Relaxed surfaces of Ag2ZrP2O8 (P-3)

Miller indices refer to the conventional cell with roughly a = 5.1 Å, c = 8.4 Å. A slab's termination, or an adsorbate's site, needn't be the most stable one. Unless it was free, the lattice is the bulk crystal's, which may come from another functional.

A (10-11) slab (6 Ag, 24 O, 6 P and 3 Zr atoms), relaxed in r2SCAN+rVV10 with the first 15 atoms held:
39
Lattice="4.9951 0 0 2.4975 9.4758 0 0 0 26.4789" pbc="T T F"
O 1.887 5.149 11.281
O 5.606 7.878 11.349
Ag 2.498 9.46 12.017
O 3.552 7.22 12.632
P 4.995 7.771 12.771
O 4.163 4.316 12.906
O 4.995 1.947 13.024
Zr 2.498 5.526 13.239
O 4.995 9.105 13.455
O 5.827 6.737 13.573
P 4.995 3.281 13.708
O 1.443 3.833 13.847
Ag 2.498 1.592 14.462
O 4.384 3.174 15.13
O 3.108 5.903 15.198
O 4.827 1.508 7.866
O 6.325 8.6 7.862
P 4.675 0.191 8.592
Ag 1.281 2.814 8.597
O 3.575 9.082 8.951
O 6.226 6.101 9.071
O 2.811 4.111 9.218
Zr 5.106 7.82 9.388
P 2.392 5.459 9.846
O 3.589 6.424 9.827
O 3.866 0.338 9.923
Ag 4.059 2.689 10.567
Ag 5.931 8.363 15.912
O 3.627 1.239 16.556
P 2.603 5.593 16.633
O 1.406 4.628 16.652
Zr 4.884 3.232 17.091
O 2.184 6.941 17.261
O 3.764 4.951 17.408
O 1.42 1.97 17.528
P 2.818 1.385 17.887
Ag 3.714 8.239 17.882
O 2.665 0.068 18.613
O 3.665 2.453 18.617

A (10-11) slab (6 Ag, 24 O, 6 P and 3 Zr atoms), relaxed in r2SCAN+rVV10 with the first 13 atoms held:
39
Lattice="4.9951 0 0 2.4975 9.4758 0 0 0 25.9315" pbc="T T F"
O 3.552 7.22 11.349
P 4.995 7.771 11.488
O 4.163 4.316 11.623
O 4.995 1.947 11.741
Zr 2.498 5.526 11.957
O 4.995 9.105 12.173
O 5.827 6.737 12.29
P 4.995 3.281 12.425
O 1.443 3.833 12.565
Ag 2.498 1.592 13.179
O 4.384 3.174 13.847
O 3.108 5.903 13.915
Ag 4.995 7.485 14.583
O 2.678 5.32 7.385
O 5.289 8.101 7.561
Zr 6.455 6.581 8.33
O 3.53 3.232 8.637
P 3.454 4.693 8.614
O 4.816 5.428 8.658
O 3.055 7.903 8.659
P 4.391 8.617 8.701
O 1.854 0.571 9.026
O 2.484 5.322 9.762
O 5.435 7.868 9.94
Ag 3.396 1.602 10.266
Ag 5.051 0.448 14.028
O 3 0.145 15.142
O 6.061 5.253 15.198
P 2.473 5.863 15.34
O 1.419 2.049 15.475
O 2.391 7.292 15.817
Zr 5.012 3.626 16.053
P 2.479 1.158 16.21
O 3.357 4.959 16.207
O 3.683 2.052 16.589
Ag 2.422 9.157 17.006
O 1.936 0.484 17.442
O 5.584 3.792 17.808
Ag 2.705 3.649 18.266

A (0001) slab (4 Ag, 16 O, 4 P and 2 Zr atoms), relaxed in r2SCAN+rVV10:
26
Lattice="4.9951 0 0 -2.4975 4.3259 0 0 0 29.997" pbc="T T F"
O 0 2.884 7.476
Ag 2.498 1.442 7.886
P 0 2.884 8.974
O -0.605 1.568 9.547
O 1.442 3.018 9.547
O -0.837 4.066 9.547
Zr 0 0 10.781
O 3.329 0.255 12.01
O 1.054 1.316 12.01
O 3.11 2.755 12.01
P 2.498 1.442 12.565
Ag 0 2.884 13.724
O 2.498 1.442 14.065
O 0 2.884 15.932
Ag 2.498 1.442 16.273
P 0 2.884 17.432
O -0.612 1.571 17.987
O 1.443 3.01 17.987
O -0.831 4.071 17.987
Zr 0 0 19.216
O 3.334 0.26 20.45
O 1.055 1.308 20.45
O 3.103 2.758 20.45
P 2.498 1.442 21.023
Ag 0 2.884 22.111
O 2.498 1.442 22.521

A (10-10) slab (6 Ag, 24 O, 6 P and 3 Zr atoms), relaxed in r2SCAN+rVV10 with the first 15 atoms held:
39
Lattice="4.9951 0 0 0 8.4307 0 0 0 29.1632" pbc="T T F"
O 3.108 1.229 11.826
O 4.384 7.202 13.012
P 2.498 1.784 13.14
O 2.498 3.283 13.14
Ag 2.498 5.489 13.14
O 1.054 1.229 13.268
O 3.33 1.229 14.326
Zr 0 0 14.582
O 1.665 7.202 14.838
O 3.941 7.202 15.896
Ag 2.498 2.942 16.024
O 2.498 5.148 16.024
P 2.498 6.647 16.024
O 0.611 1.229 16.152
O 1.887 7.202 17.337
O 0.486 2.912 8.08
O 1.213 0.421 8.45
P 0.367 1.65 8.893
O 3.896 1.218 9.058
Ag 0.269 4.465 9.537
Zr 2.454 0.287 10.11
O 1.005 1.858 10.324
O 3.81 7.148 10.533
O 1.199 7.507 11.283
O 0.14 5.291 11.575
P 4.874 6.803 11.577
Ag 4.882 3.048 11.999
Ag 0.113 5.382 17.164
P 0.121 1.627 17.586
O 4.855 3.14 17.588
O 3.796 0.923 17.88
O 1.185 1.283 18.63
O 3.99 6.573 18.839
Zr 2.541 8.144 19.053
Ag 4.726 3.966 19.626
O 1.099 7.213 20.105
P 4.628 6.78 20.271
O 3.782 8.01 20.713
O 4.509 5.519 21.083

A (11-21) slab (10 Ag, 40 O, 10 P and 5 Zr atoms), relaxed in r2SCAN+rVV10 with the first 25 atoms held:
65
Lattice="8.6517 0 0 -4.3259 8.7929 0 0 0 28.0444" pbc="T T F"
O 7.082 2.771 11.864
O 4.582 2.834 12.077
P -1.442 8.502 12.134
O 1.314 2.897 12.289
Ag 1.442 7.391 12.463
O -1.442 7.064 12.56
O 1.442 5.276 13.09
Ag -1.442 4.949 13.187
O 3.012 0.65 13.36
P 1.442 3.838 13.516
O -0.256 0.713 13.573
O 5.896 0.776 13.786
Zr 4.326 2.128 14.022
O 2.756 3.48 14.259
P 7.21 0.418 14.529
O 0.256 3.543 14.471
O 5.64 3.606 14.684
Ag -2.884 8.1 14.858
O 2.884 7.773 14.955
O -2.884 5.986 15.484
Ag 2.884 5.658 15.581
O 7.338 1.36 15.755
P 5.768 4.548 15.91
O 4.07 1.423 15.968
O 1.57 1.486 16.18
O 1.635 3.424 7.774
Ag 2.589 5.314 8.086
O 2.563 1.075 8.328
O 3.511 7.316 8.614
P 1.836 2.385 8.842
O 1.39 8.708 8.757
Zr 4.254 1.132 9.486
O 0.563 2.047 9.627
P 2.436 7.891 9.572
O 5.639 2.564 9.828
O 2.96 2.818 9.857
Ag 4.836 6.147 9.864
O 1.71 6.741 10.267
O 7.395 0.041 10.631
Ag 2.606 4.762 10.926
O 4.051 0.05 11.142
O 5.857 4.779 11.055
P 5.783 3.272 11.197
O 1.586 0.083 11.388
Zr 0.019 1.421 11.547
Zr -0.019 2.835 16.497
O -1.586 4.173 16.657
P 2.869 0.985 16.847
O 4.601 4.206 16.903
O -1.531 8.27 16.989
Ag 1.72 8.288 17.119
O 1.256 4.215 17.413
O 2.616 6.308 17.777
O 5.692 1.439 18.187
O 3.012 1.692 18.216
Ag -0.511 6.902 18.181
O -0.563 2.209 18.417
P 1.89 5.158 18.472
Zr 4.398 3.124 18.558
P 6.815 1.871 19.202
O 2.936 4.341 19.287
O 0.815 5.733 19.431
O 6.089 3.181 19.716
Ag 1.737 7.736 19.958
O 7.017 0.832 20.27
